Relaxed crystal structures

La3VO6 (Cmc21), relaxed in r2SCAN+U:
{"group": "Cmc2_1", "cell": {"a": 9.417, "b": 11.841, "c": 5.742}, "sites": [["La", "4a", 0, 0.1051, 0], ["La", "8b", 0.1945, 0.3928, 0.0368], ["V", "4a", 0, 0.3074, 0.5739], ["O", "4a", 0, 0.286, 0.2439], ["O", "4a", 0, 0.453, 0.7151], ["O", "8b", 0.1518, 0.2391, 0.7425], ["O", "8b", 0.1593, 0.012, 0.2712]]}

La3VO6 (Cmc21), relaxed in HSE06:
{"group": "Cmc2_1", "cell": {"a": 9.404, "b": 11.825, "c": 5.724}, "sites": [["La", "4a", 0, 0.1046, 0], ["La", "8b", 0.1948, 0.3925, 0.0377], ["V", "4a", 0, 0.3072, 0.5757], ["O", "4a", 0, 0.2871, 0.2457], ["O", "4a", 0, 0.4516, 0.7186], ["O", "8b", 0.1512, 0.2385, 0.7443], ["O", "8b", 0.1594, 0.0121, 0.2719]]}

Ba3VO6 (Cmc21), relaxed in r2SCAN+U:
{"group": "Cmc2_1", "cell": {"a": 10.477, "b": 13.157, "c": 5.741}, "sites": [["Ba", "4a", 0, 0.107, 0], ["Ba", "8b", 0.1944, 0.3898, 0.0291], ["V", "4a", 0, 0.3045, 0.5707], ["O", "4a", 0, 0.2951, 0.271], ["O", "4a", 0, 0.4275, 0.6687], ["O", "8b", 0.1314, 0.2468, 0.6914], ["O", "8b", 0.1616, 0.0075, 0.267]]}

V3MoO6 (Pna21), relaxed in r2SCAN+U:
{"group": "Pna2_1", "cell": {"a": 5.277, "b": 8.935, "c": 9.499}, "sites": [["V", "4a", 0.1781, 0.1598, 0.5807], ["V", "4a", 0.6737, 0.0327, 0.7953], ["V", "4a", 0.1921, 0.1478, -0.0099], ["Mo", "4a", 0.8239, 0.1604, 0.303], ["O", "4a", 0.9867, 0.3303, 0.4311], ["O", "4a", 0.5274, 0.49, 0.4315], ["O", "4a", 0.6633, 0.9779, 0.201], ["O", "4a", 0.1727, 0.1515, 0.1904], ["O", "4a", 0.8342, 0.165, 0.6699], ["O", "4a", 0.5331, 0.1716, 0.9367]]}
